Relaxed structures: Pm-3m NdZn(110) on Ia-3 Gd2O3(110)

4 cells of NdZn(110) on 1 of Gd2O3(110), with [1-1-2] along [1-1-1]; the film is strained by +3.8% and +3.8% in the plane and −3.6% along its normal. The learned potential PET-MAD placed the film on the substrate, for up to three pairs of terminations. DFT then relaxed up to 6 Å on each side of the interface, with the rest of the substrate held and the rest of the film rigid, and the same atoms of each slab alone.

The interface (40 Gd, 20 Nd, 60 O and 20 Zn atoms), relaxed in r2SCAN+rVV10:
140
Lattice="9.281 0 0 -3.0936 8.7502 0 0 0 43.2" pbc="T T F"
O 3.855 2.333 6.724
O 0.876 4.303 6.658
Gd 4.344 0.209 6.857
O 6.716 5.975 6.889
O 2.48 7.079 6.937
Gd 1.564 2.264 7.032
Gd 4.66 6.597 7.047
O -0.645 2.017 7.229
Gd -1.237 4.229 7.194
O 2.286 0.023 7.258
Gd 1.751 5.41 8.351
O 5.322 0.85 8.64
O 4.087 5.288 8.629
Gd -1.749 7.345 8.642
O 5.312 7.934 8.565
Gd 4.469 3.035 8.733
O 2.132 3.162 8.932
O 6.683 3.417 8.863
O -0.466 5.474 8.877
Gd 7.563 1.28 8.964
O -0.739 8.64 10.276
O 2.097 6.539 10.356
Gd 4.433 6.73 10.402
O -0.471 2.337 10.534
Gd 4.632 0 10.627
Gd -1.538 4.38 10.615
O 6.663 6.421 10.675
Gd 1.75 2.035 10.841
O 4.095 2.215 10.85
O 6.93 0.077 10.933
Gd -1.353 7.519 12.215
O 6.676 3.268 12.287
O 4.104 5.64 12.299
O -0.489 5.319 12.381
Gd 7.928 1.368 12.453
O 2.084 3.5 12.524
Gd 1.741 5.743 12.453
O 0.856 0.821 12.619
O 0.856 7.937 12.606
Gd 4.447 3.418 12.69
O 3.95 8.743 14.028
Gd 7.54 4.512 14.11
O -2.355 6.801 14.122
O 3.833 1.873 14.253
Gd 1.547 2.188 14.347
Gd 4.641 6.563 14.347
O -0.739 2.502 14.441
O 2.355 6.324 14.572
Gd 1.741 8.613 14.585
O 5.331 4.383 14.666
Gd 7.928 0.957 16.004
O 2.238 3.554 16.075
O -0.856 5.189 16.088
O 1.01 0.875 16.17
Gd 4.447 3.007 16.241
Gd -1.741 7.382 16.241
O 0.489 7.807 16.313
O 5.699 1.107 16.408
O 5.177 7.485 16.395
Gd 1.353 5.606 16.479
O 5.448 4.3 17.817
O 8.271 2.14 17.911
Gd 1.353 2.325 17.898
O 2.605 6.7 18.042
Gd 4.641 0 18.136
Gd -1.547 4.375 18.136
O 3.582 2.05 18.23
Gd 4.835 6.426 18.374
O -2.083 6.61 18.361
O 0.739 4.45 18.455
Gd 4.837 3.137 19.793
O 1.016 1.265 19.872
O 0.493 7.657 19.883
O 5.696 0.934 19.978
Gd 7.93 1.36 20.011
Gd 1.745 5.753 20.038
O 5.173 7.873 20.098
O 7.043 3.554 20.166
O 3.944 5.189 20.196
Gd -1.746 7.804 20.242
O 0.889 4.367 21.637
Gd 4.458 0.135 21.739
O 3.853 2.411 21.709
O 6.913 6.271 21.815
Gd 1.569 2.198 21.946
Gd 4.614 6.549 21.949
O 2.34 6.874 22.029
O 8.566 1.931 22.12
Gd -1.345 4.244 22.139
O 2.239 0.003 22.243
Gd 1.704 5.308 23.61
O 4.04 5.272 23.73
Gd -1.725 7.419 23.722
O 5.318 7.814 23.743
O 5.25 0.809 23.832
Gd 4.489 3.076 23.804
O 6.75 3.377 23.809
Gd 7.472 1.137 23.872
O -0.582 5.501 23.917
O 2.11 3.082 23.974
Nd 4.612 6.504 25.693
Nd 7.71 4.375 25.785
Nd 4.694 0.121 26.093
Nd 1.636 2.37 26.145
Zn 1.72 5.825 26.61
Zn -1.345 8.023 26.606
Zn 8.031 1.384 26.677
Zn 4.724 3.387 26.743
Zn 5.947 5.125 28.528
Zn -0.227 2.965 28.643
Zn 2.86 7.359 28.594
Zn 2.891 0.825 28.668
Nd 6.095 1.95 28.917
Nd 2.911 4.243 28.922
Nd -0.218 6.297 28.863
Nd 5.997 8.428 28.88
Zn 7.607 0.925 31.299
Nd 1.419 2.019 31.299
Zn 4.513 3.112 31.299
Nd 7.607 4.206 31.299
Zn 1.419 5.3 31.299
Nd 4.513 6.394 31.299
Zn -1.674 7.487 31.299
Nd 1.419 8.581 31.299
Nd 6.07 2.022 33.834
Nd 2.976 4.209 33.834
Nd -0.118 6.397 33.834
Nd 6.07 8.584 33.834
Zn 2.979 0.936 33.993
Zn -0.115 3.124 33.993
Zn 6.073 5.311 33.993
Zn 2.979 7.499 33.993
Zn 7.611 0.927 36.366
Zn 4.518 3.114 36.366
Zn 1.424 5.302 36.366
Zn -1.67 7.489 36.366
Nd 1.42 2.024 36.465
Nd 7.607 4.212 36.465
Nd 4.513 6.399 36.465
Nd 1.42 8.587 36.465

The strained slab of Pm-3m NdZn(110) alone (20 Nd and 20 Zn atoms), relaxed in r2SCAN+rVV10:
40
Lattice="9.281 0 0 -3.0936 8.7502 0 0 0 24" pbc="T T F"
Zn 7.62 0.944 7.09
Nd 1.432 2.039 7.062
Zn 4.527 3.132 7.09
Nd 7.619 4.227 7.062
Zn 1.433 5.319 7.09
Nd 4.526 6.414 7.062
Zn -1.661 7.507 7.09
Nd 1.432 8.601 7.062
Zn 2.982 0.947 9.452
Nd 6.076 2.038 9.503
Zn -0.113 3.135 9.452
Nd 2.982 4.226 9.503
Zn 6.075 5.323 9.452
Nd -0.111 6.414 9.503
Zn 2.982 7.51 9.452
Nd 6.076 8.602 9.503
Zn 7.618 0.944 11.995
Nd 1.431 2.038 11.995
Zn 4.525 3.131 11.995
Nd 7.618 4.225 11.995
Zn 1.431 5.319 11.995
Nd 4.525 6.413 11.995
Zn -1.663 7.506 11.995
Nd 1.431 8.6 11.995
Nd 6.081 2.041 14.53
Nd 2.988 4.228 14.53
Nd -0.106 6.416 14.53
Nd 6.081 8.603 14.53
Zn 2.991 0.955 14.688
Zn -0.103 3.143 14.688
Zn 6.084 5.33 14.688
Zn 2.991 7.518 14.688
Zn 7.623 0.946 17.061
Zn 4.529 3.133 17.061
Zn 1.436 5.321 17.061
Zn -1.658 7.508 17.061
Nd 1.431 2.043 17.16
Nd 7.619 4.231 17.16
Nd 4.525 6.418 17.16
Nd 1.431 8.606 17.16

The interface (40 Gd, 20 Nd, 60 O and 20 Zn atoms), relaxed in r2SCAN+rVV10:
140
Lattice="9.281 0 0 -3.0936 8.7502 0 0 0 43.2" pbc="T T F"
O 5.227 0.868 6.714
Gd 1.771 5.185 6.785
O 3.972 5.198 6.832
O 5.501 8.121 6.753
O -0.416 5.6 6.944
Gd 4.447 2.975 6.98
Gd -1.784 7.336 6.984
Gd 7.387 1.198 7.136
O 2.098 3.131 7.057
O 6.569 3.303 7.119
Gd 4.451 6.703 8.332
O -0.764 8.646 8.312
O 2.084 6.516 8.454
O -0.491 2.303 8.605
Gd -1.507 4.33 8.569
Gd 1.518 8.736 8.633
O 6.686 6.398 8.741
Gd 1.705 2.024 8.914
O 6.862 0.111 8.979
O 4.056 2.179 8.98
Gd -1.333 7.495 10.336
O 6.68 3.291 10.377
O 4.108 5.671 10.354
Gd 7.919 1.392 10.542
O -0.475 5.331 10.465
O 2.074 3.516 10.613
Gd 1.743 5.739 10.551
O 0.865 0.794 10.714
O 0.834 7.917 10.698
Gd 4.456 3.443 10.773
Gd 7.54 4.512 12.144
O 3.95 8.743 12.062
O -2.355 6.801 12.157
O 3.833 1.873 12.287
Gd 1.547 2.188 12.382
Gd 4.641 6.563 12.382
O -0.739 2.502 12.476
O 2.355 6.324 12.607
Gd 1.741 8.613 12.619
O 5.331 4.383 12.701
Gd 7.928 0.957 14.039
O 2.238 3.554 14.11
O -0.856 5.189 14.123
O 1.01 0.875 14.204
Gd 4.447 3.007 14.276
Gd -1.741 7.382 14.276
O 0.489 7.807 14.348
O 5.699 1.107 14.442
O 5.177 7.485 14.429
Gd 1.353 5.606 14.514
O 8.271 2.14 15.946
Gd 1.353 2.325 15.933
O 5.448 4.3 15.851
O 2.605 6.7 16.076
Gd 4.641 0 16.171
Gd -1.547 4.375 16.171
O 3.582 2.05 16.265
Gd 4.835 6.426 16.408
O -2.083 6.61 16.396
O 0.739 4.45 16.49
Gd 4.835 3.144 17.828
O 1.01 1.265 17.912
O 0.489 7.643 17.899
O 5.699 0.943 17.993
Gd 7.928 1.368 18.065
Gd 1.741 5.743 18.065
O 5.177 7.875 18.137
O 7.043 3.562 18.218
O 3.95 5.196 18.231
Gd -1.741 7.794 18.303
Gd 4.436 0.144 19.725
O 3.832 2.434 19.728
O 0.87 4.388 19.653
Gd 1.55 2.203 19.936
O 6.937 6.255 19.878
Gd 4.645 6.556 19.965
O 2.36 6.891 20.07
O 8.553 1.96 20.166
Gd -1.335 4.243 20.169
O 2.234 0.022 20.311
O 5.272 0.829 21.715
Gd 1.763 5.362 21.671
O 5.337 7.906 21.702
O 4.09 5.267 21.785
Gd 4.441 3.031 21.858
O 6.69 3.429 21.905
Gd -1.74 7.377 21.9
O 2.07 3.123 21.983
O -0.477 5.466 22.014
Gd 7.508 1.205 22.064
Gd 4.457 6.728 23.528
Gd -1.491 4.343 23.637
O -0.826 8.596 23.639
O -0.575 2.21 23.681
O 2.094 6.499 23.651
Gd 1.681 2.003 23.843
O 6.688 6.32 23.763
Gd 1.521 8.749 23.754
O 6.896 0.085 23.935
O 4.03 2.26 23.933
Nd -1.702 7.421 25.644
Nd 7.765 1.136 25.776
Nd 1.687 5.702 25.898
Nd 4.479 3.112 26.03
Zn 1.443 2.769 26.619
Zn -1.05 4.452 26.584
Zn 4.6 6.67 26.604
Zn 4.821 0.062 26.718
Zn -0.232 6.136 28.542
Zn 5.868 8.237 28.471
Zn 5.822 1.703 28.587
Zn 2.743 4.022 28.598
Nd 2.715 0.759 28.71
Nd 6.038 5.089 28.769
Nd -0.343 2.812 28.94
Nd 2.884 7.308 28.959
Nd 7.513 0.778 31.258
Zn 1.325 1.871 31.258
Nd 4.419 2.965 31.258
Zn 7.513 4.059 31.258
Nd 1.325 5.153 31.258
Zn 4.419 6.247 31.258
Nd -1.768 7.34 31.258
Zn 1.325 8.434 31.258
Nd 2.882 0.781 33.793
Nd -0.212 2.968 33.793
Nd 5.976 5.156 33.793
Nd 2.882 7.343 33.793
Zn 5.979 1.883 33.951
Zn 2.885 4.071 33.951
Zn -0.209 6.258 33.951
Zn 5.979 8.446 33.951
Zn 1.33 1.873 36.325
Zn 7.517 4.061 36.325
Zn 4.424 6.248 36.325
Zn 1.33 8.436 36.325
Nd 7.513 0.783 36.423
Nd 4.419 2.971 36.423
Nd 1.326 5.158 36.423
Nd -1.768 7.346 36.423
